Relaxed surfaces of Ta2S (Pbcm)

Miller indices refer to the conventional cell with roughly a = 7.4 Å, b = 5.6 Å, c = 15.2 Å. A slab's termination, or an adsorbate's site, needn't be the most stable one. Unless it was free, the lattice is the bulk crystal's, which may come from another functional.

A (001) slab (12 S and 24 Ta atoms), relaxed in RPBE:
36
Lattice="5.6566 0 0 0 7.4538 0 0 0 30.3476" pbc="T T F"
S 4.261 6.34 7.552
S 1.373 4.352 8.837
S 4.17 3.073 8.861
Ta 3.558 0.745 8.954
Ta 0.613 6.726 8.963
Ta 0.629 2.086 9.843
Ta 3.464 5.345 9.831
Ta 2.071 0.065 11.322
Ta 3.589 2.608 11.282
Ta 0.754 4.845 11.252
Ta 4.901 7.403 11.355
Ta 0.604 2.103 12.782
Ta 3.435 5.347 12.771
S 4.151 3.071 13.639
S 1.322 4.384 13.606
Ta 3.421 0.72 13.77
Ta 0.603 6.728 13.773
S 1.412 1.325 15.171
S 4.245 6.128 15.176
Ta 5.054 0.726 16.575
Ta 2.236 6.734 16.578
S 4.334 3.07 16.742
S 1.506 4.383 16.709
Ta 2.221 2.107 17.577
Ta 5.053 5.351 17.566
Ta 0.756 0.051 18.993
Ta 3.586 7.389 19.026
Ta 4.902 2.609 19.096
Ta 2.067 4.845 19.066
Ta 2.193 2.108 20.516
Ta 5.027 5.368 20.504
Ta 5.043 0.728 21.384
Ta 2.099 6.709 21.394
S 4.283 3.102 21.51
S 1.487 4.381 21.486
S 1.396 1.114 22.796

A (001) slab with H added as an adsorbate (1 H, 12 S and 24 Ta atoms), relaxed in RPBE with the first 29 atoms held:
37
Lattice="5.6566 0 0 0 7.4538 0 0 0 30.3476" pbc="T T F"
S 4.261 6.34 6.302
S 4.17 3.073 7.611
S 1.373 4.352 7.587
Ta 3.558 0.745 7.704
Ta 0.613 6.726 7.713
Ta 0.629 2.086 8.593
Ta 3.464 5.345 8.581
Ta 3.589 2.608 10.032
Ta 0.754 4.845 10.002
Ta 2.071 0.065 10.072
Ta 4.901 7.403 10.105
Ta 0.604 2.103 11.532
Ta 3.435 5.347 11.521
S 4.151 3.071 12.389
S 1.322 4.384 12.356
Ta 3.421 0.72 12.52
Ta 0.603 6.728 12.523
S 1.412 1.325 13.921
S 4.245 6.128 13.926
Ta 5.054 0.726 15.325
Ta 2.236 6.734 15.328
S 4.334 3.07 15.492
S 1.506 4.383 15.459
Ta 2.221 2.107 16.327
Ta 5.053 5.351 16.316
Ta 0.756 0.051 17.743
Ta 4.902 2.609 17.846
Ta 2.067 4.845 17.816
Ta 3.586 7.389 17.776
Ta 2.198 2.095 19.279
Ta 5.03 5.36 19.27
Ta 5.038 0.688 20.144
Ta 2.144 6.692 20.143
S 4.297 3.063 20.249
S 1.476 4.367 20.242
H 4.141 6.425 20.854
S 1.401 1.087 21.551
